Relaxed structures from a DFT study of these cases:
- Nb on Ti's site in TiSi2 (Fddd)
- Nb on Si's site in TiSi2 (Fddd)

They can include metastable forms and reference structures, such as a clean host or a free molecule. Learned potentials proposed many of the starting structures, and made any amorphous part.

A periodic cell (NbSi128Ti63), relaxed in r2SCAN:
192
Lattice="9.5576 8.2293 8.5228 -9.5576 -8.2293 8.5228 9.5576 -8.2293 -8.5228" pbc="T T T"
Si 8.362 -8.951 -6.392
Ti 8.363 -6.174 -6.393
Si 4.78 -11.008 -4.262
Si 7.168 -9.567 -4.261
Ti 4.778 -8.231 -4.261
Si 7.167 -6.893 -4.261
Si 4.777 -5.452 -4.26
Si 9.555 -5.454 -4.259
Ti 7.164 -4.119 -4.26
Si 3.587 -13.067 -2.133
Ti 3.586 -10.284 -2.136
Si 5.975 -8.95 -2.131
Si 3.584 -7.507 -2.131
Si 8.362 -7.51 -2.13
Ti 5.973 -6.172 -2.13
Ti 10.752 -6.175 -2.129
Si 3.584 -4.835 -2.13
Si 8.36 -4.837 -2.128
Si 13.142 -4.837 -2.131
Si 5.973 -3.394 -2.13
Si 10.757 -3.396 -2.127
Ti 3.584 -2.057 -2.131
Ti 8.361 -2.055 -2.126
Ti 13.144 -2.06 -2.126
Si 0 -15.123 -0.002
Si 2.392 -13.683 -0.003
Ti 0.002 -12.343 0.001
Si 2.41 -11.037 -0.019
Si 4.781 -9.571 -0.001
Ti 2.388 -8.23 0.001
Ti 7.168 -8.231 0.001
Si 4.779 -6.894 -0.001
Si 9.557 -6.893 0.001
Si 2.39 -5.45 -0.002
Si 7.168 -5.452 0.001
Si 11.946 -5.451 0
Ti -0.001 -4.115 -0.001
Ti 4.779 -4.115 0.001
Ti 9.557 -4.115 0
Ti 14.336 -4.113 0
Si 2.389 -2.778 0
Si 7.167 -2.779 0.001
Si 11.948 -2.777 0.003
Si 0 -1.337 0
Si 4.779 -1.338 0
Si 9.557 -1.338 0.003
Si 14.337 -1.336 0.001
Ti 2.39 0.001 -0.001
Ti 7.169 -0.001 0
Ti 11.947 0 0
Ti 16.726 0.001 0.001
Si 1.195 -13.084 2.131
Si -1.215 -11.632 2.129
Si 3.604 -11.632 2.133
Nb 1.195 -10.287 2.131
Ti 5.979 -10.287 2.131
Si 8.364 -8.951 2.132
Si -1.215 -8.941 2.133
Si 3.604 -8.941 2.129
Si 1.195 -7.489 2.131
Si 5.979 -7.504 2.132
Ti -1.195 -6.17 2.132
Ti 3.584 -6.17 2.129
Ti 8.364 -6.172 2.131
Si 1.195 -4.824 2.131
Si 5.974 -4.834 2.131
Si 10.752 -4.835 2.131
Si -1.195 -3.393 2.13
Si 3.585 -3.393 2.131
Si 8.362 -3.395 2.131
Si 13.142 -3.395 2.131
Ti 1.195 -2.057 2.131
Ti 5.973 -2.057 2.131
Ti 10.752 -2.057 2.131
Ti 15.532 -2.057 2.131
Si 3.585 -0.721 2.13
Si 8.362 -0.72 2.131
Si 13.142 -0.72 2.131
Si 1.195 0.709 2.131
Si 5.974 0.72 2.13
Si 10.752 0.72 2.131
Si 15.531 0.72 2.131
Ti 3.584 2.056 2.132
Ti 8.364 2.057 2.13
Ti 13.141 2.057 2.131
Ti 2.388 -12.343 4.261
Si -4.779 -11.008 4.262
Si -0.021 -11.037 4.28
Si 4.781 -11.003 4.263
Si -2.392 -9.571 4.263
Si 7.169 -9.565 4.262
Si 2.41 -9.536 4.28
Ti -4.778 -8.231 4.261
Ti 0.002 -8.23 4.261
Ti 4.783 -8.225 4.263
Si -2.389 -6.894 4.262
Si 2.392 -6.89 4.264
Si 7.17 -6.891 4.263
Si -4.778 -5.452 4.26
Si 0 -5.45 4.263
Si 4.78 -5.451 4.262
Si 9.558 -5.451 4.262
Ti -2.389 -4.115 4.261
Ti 2.39 -4.115 4.262
Ti 7.169 -4.113 4.262
Ti 11.947 -4.115 4.261
Si 0 -2.778 4.261
Si 4.779 -2.777 4.262
Si 9.557 -2.777 4.258
Si 2.389 -1.337 4.261
Si 7.167 -1.336 4.26
Si 11.948 -1.338 4.258
Ti -0.001 0.001 4.262
Ti 4.779 0.001 4.261
Ti 9.557 0 4.261
Si 2.39 1.335 4.263
Si 7.168 1.338 4.26
Si 11.946 1.337 4.262
Si 4.779 2.779 4.262
Si 9.557 2.779 4.261
Ti 11.946 4.114 4.262
Si -3.586 -8.95 6.393
Si 1.19 -8.948 6.396
Si 5.974 -8.95 6.393
Si -5.973 -7.51 6.391
Si -1.195 -7.507 6.392
Si 3.587 -7.507 6.395
Si 8.363 -7.509 6.392
Ti -3.584 -6.172 6.391
Ti 1.195 -6.169 6.394
Ti 5.974 -6.172 6.393
Ti 10.752 -6.175 6.39
Si -1.195 -4.835 6.392
Si 3.585 -4.834 6.393
Si 8.363 -4.837 6.392
Si -3.583 -3.394 6.391
Si 1.195 -3.393 6.392
Si 5.972 -3.394 6.391
Si 10.748 -3.396 6.388
Ti -1.194 -2.057 6.392
Ti 3.584 -2.057 6.392
Ti 8.361 -2.06 6.387
Si 1.194 -0.721 6.392
Si 5.973 -0.721 6.391
Si 10.757 -0.719 6.388
Si 3.584 0.72 6.392
Si 8.36 0.723 6.389
Ti 5.973 2.057 6.391
Ti 10.752 2.06 6.39
Si 8.362 3.396 6.391
Si 5.975 4.835 6.393
Si 10.752 4.836 6.392
Ti 8.363 6.172 6.392
Si -4.778 -6.893 8.522
Si 0.001 -6.892 8.523
Si 4.779 -6.892 8.524
Si -2.388 -5.452 8.521
Si 2.39 -5.451 8.524
Si 7.168 -5.45 8.522
Ti -4.775 -4.119 8.521
Ti 0.001 -4.116 8.522
Ti 4.779 -4.113 8.524
Si -2.389 -2.779 8.522
Si 2.389 -2.778 8.523
Si 7.166 -2.773 8.522
Si 0 -1.337 8.523
Si 4.778 -1.336 8.522
Si 9.537 -1.307 8.504
Ti 2.388 0.001 8.522
Ti 7.164 0.005 8.521
Si 4.777 1.338 8.521
Si 9.555 1.339 8.52
Si 7.167 2.779 8.522
Si 7.168 5.452 8.522
Si -3.579 -4.84 10.652
Si 1.195 -4.835 10.654
Si 5.968 -4.84 10.655
Si -1.194 -3.393 10.653
Si 3.583 -3.393 10.654
Ti 1.195 -2.057 10.654
Ti 5.968 -2.057 10.654
Si 3.583 -0.721 10.653
Si 1.195 0.721 10.654
Si 5.968 0.725 10.652
Ti 3.583 2.058 10.653
Si 5.973 3.395 10.653
Ti -2.39 -4.113 12.783
Si 0 -2.778 12.784
Si 2.389 -1.337 12.784
Ti 0.001 0.001 12.785
Si 2.39 1.336 12.784
Si 1.195 -0.721 14.915

A periodic cell (NbSi127Ti64), relaxed in r2SCAN:
192
Lattice="9.5576 8.2293 8.5228 -9.5576 -8.2293 8.5228 9.5576 -8.2293 -8.5228" pbc="T T T"
Si 8.354 -8.965 -6.335
Ti 4.77 -8.231 -4.255
Si 9.584 -5.503 -4.274
Ti 7.172 -4.119 -4.264
Si 7.149 -9.575 -4.233
Ti 9.512 -8.225 -4.156
Si 7.155 -6.896 -4.243
Si 3.589 -13.059 -2.132
Ti 3.582 -10.287 -2.128
Si 5.959 -8.94 -2.115
Si 3.578 -7.508 -2.128
Si 8.34 -7.486 -2.079
Ti 5.963 -6.165 -2.124
Ti 10.741 -6.155 -2.088
Si 3.582 -4.834 -2.138
Si 8.358 -4.83 -2.13
Si 13.14 -4.824 -2.115
Si 5.978 -3.393 -2.134
Si 10.748 -3.388 -2.127
Si 2.363 -13.733 0.012
Si 2.39 -11.007 -0.002
Si 0.002 -9.565 0.001
Si 4.772 -9.573 0.009
Ti 2.388 -8.232 0.001
Ti 7.159 -8.236 0.017
Si 0.003 -6.891 0
Si 4.776 -6.901 0.002
Si 9.556 -6.893 0.023
Si 2.394 -5.457 -0.002
Si 7.17 -5.453 0.001
Si 11.952 -5.446 0.015
Ti 0.005 -4.097 0.006
Ti 4.786 -4.125 -0.01
Ti 9.557 -4.117 0.002
Si 2.415 -2.808 -0.03
Si 7.172 -2.78 -0.001
Si 11.949 -2.772 0.001
Si 0.053 -1.286 0.028
Si 4.798 -1.346 -0.028
Si 9.561 -1.338 -0.002
Si 14.337 -1.334 0.004
Ti 11.949 0.002 0.001
Ti 16.729 -0.005 0.002
Ti -1.224 -14.407 2.112
Si 1.195 -13.128 2.131
Si -1.187 -11.634 2.13
Si 3.577 -11.634 2.131
Ti 1.195 -10.304 2.131
Ti 5.973 -10.289 2.138
Si -1.192 -8.952 2.128
Si 3.581 -8.952 2.134
Si 8.36 -8.95 2.137
Si 1.195 -7.524 2.131
Si 5.969 -7.509 2.138
Ti -1.193 -6.18 2.132
Ti 3.582 -6.18 2.129
Ti 8.358 -6.171 2.133
Si 1.195 -4.874 2.131
Si 5.974 -4.838 2.125
Si 10.752 -4.828 2.131
Si -1.215 -3.392 2.139
Si 3.605 -3.392 2.123
Si 8.364 -3.394 2.13
Si 13.14 -3.394 2.131
Ti 1.195 -2.182 2.131
Ti 5.964 -2.051 2.126
Ti 10.752 -2.055 2.131
Ti 15.54 -2.051 2.136
Si 3.593 -0.736 2.074
Si 8.366 -0.722 2.127
Si 13.139 -0.722 2.134
Nb 1.195 0.528 2.131
Si 5.973 0.713 2.122
Si 10.752 0.72 2.131
Si 15.531 0.713 2.14
Ti 3.614 2.052 2.149
Ti 8.364 2.058 2.132
Ti 9.553 -8.223 4.249
Si 9.552 -5.446 4.247
Si 2.336 -1.286 4.234
Ti 2.389 -12.328 4.27
Si 0 -11.007 4.263
Si 4.777 -11.006 4.263
Si -2.383 -9.573 4.253
Si 2.388 -9.565 4.261
Si 7.171 -9.566 4.271
Ti 0.001 -8.232 4.261
Ti 4.776 -8.228 4.266
Si -2.386 -6.901 4.259
Si 2.386 -6.891 4.262
Si 7.163 -6.888 4.256
Si -0.004 -5.457 4.264
Si 4.776 -5.448 4.256
Ti -2.397 -4.125 4.271
Ti 2.385 -4.097 4.256
Ti 7.163 -4.111 4.256
Ti 11.947 -4.117 4.259
Si -0.026 -2.808 4.291
Si 4.784 -2.788 4.259
Si 9.556 -2.772 4.261
Si 14.333 -2.78 4.262
Si 7.167 -1.334 4.257
Si 11.944 -1.338 4.264
Ti 4.776 -0.005 4.259
Ti 9.555 0.002 4.261
Si 7.164 1.339 4.262
Si 11.945 1.338 4.261
Si 2.392 1.39 4.331
Si 4.774 2.777 4.286
Si 9.556 2.781 4.262
Si 14.336 2.778 4.257
Ti 7.17 4.116 4.267
Si -5.951 -7.486 6.341
Ti 10.763 -6.155 6.349
Ti -5.968 -10.285 6.37
Ti -1.193 -10.287 6.389
Ti 3.584 -10.284 6.393
Si -3.569 -8.94 6.376
Si 1.196 -8.948 6.392
Si 5.973 -8.946 6.398
Si -1.189 -7.508 6.389
Si 3.584 -7.503 6.395
Si 8.367 -7.504 6.385
Ti -3.573 -6.165 6.385
Ti 1.197 -6.17 6.394
Ti 5.973 -6.169 6.385
Si -1.193 -4.834 6.399
Si 3.579 -4.831 6.386
Si 8.364 -4.824 6.377
Si -3.588 -3.393 6.396
Si 1.195 -3.389 6.398
Si 5.972 -3.391 6.388
Si 10.756 -3.388 6.389
Ti -1.2 -2.056 6.414
Ti 8.363 -2.055 6.392
Ti 3.574 -2.041 6.372
Si 1.201 -0.717 6.431
Si 5.974 -0.716 6.386
Si 10.751 -0.719 6.393
Si 3.58 0.725 6.399
Si 8.363 0.726 6.39
Ti 5.974 2.06 6.399
Ti 10.75 2.059 6.39
Si 8.368 3.399 6.398
Si 5.975 4.839 6.396
Si 10.752 4.84 6.386
Ti 8.372 6.188 6.412
Ti -7.123 -8.225 8.418
Ti -2.381 -8.231 8.517
Si -4.766 -6.896 8.504
Si 0.002 -6.891 8.523
Si 4.783 -6.89 8.523
Si 9.555 -6.84 8.453
Si -2.389 -5.451 8.527
Si 7.173 -5.453 8.499
Si 2.391 -5.448 8.522
Ti -4.782 -4.119 8.526
Ti 0.001 -4.111 8.527
Ti 4.777 -4.114 8.517
Ti 9.558 -4.099 8.514
Si -2.395 -2.784 8.534
Si 2.394 -2.772 8.521
Si 7.17 -2.776 8.522
Si -0.004 -1.335 8.539
Si 4.776 -1.336 8.514
Ti 2.394 0.006 8.535
Ti 7.171 0.001 8.519
Si 4.784 1.341 8.528
Si 7.171 2.782 8.528
Ti 4.784 4.119 8.528
Si 7.163 5.441 8.525
Si 5.982 -4.845 10.642
Si 3.586 -3.397 10.648
Ti 5.974 -2.06 10.646
Si 3.587 -0.721 10.647
Si 5.978 0.72 10.646
Ti 3.583 -6.171 10.652
Si -3.593 -4.845 10.665
Si 1.195 -4.837 10.654
Si -1.196 -3.397 10.659
Ti 1.195 -2.061 10.654
Si 1.195 0.714 10.654
Ti 3.589 2.058 10.651
Si 5.973 3.391 10.659
Ti 2.389 -4.111 12.78
Si -0.004 -2.772 12.786
Si 4.784 -2.784 12.773
Si 2.393 -1.335 12.769
Ti 4.788 -0.007 12.767
Si 2.391 1.336 12.761
Si 4.777 2.776 12.783
Si 1.188 -0.717 14.876
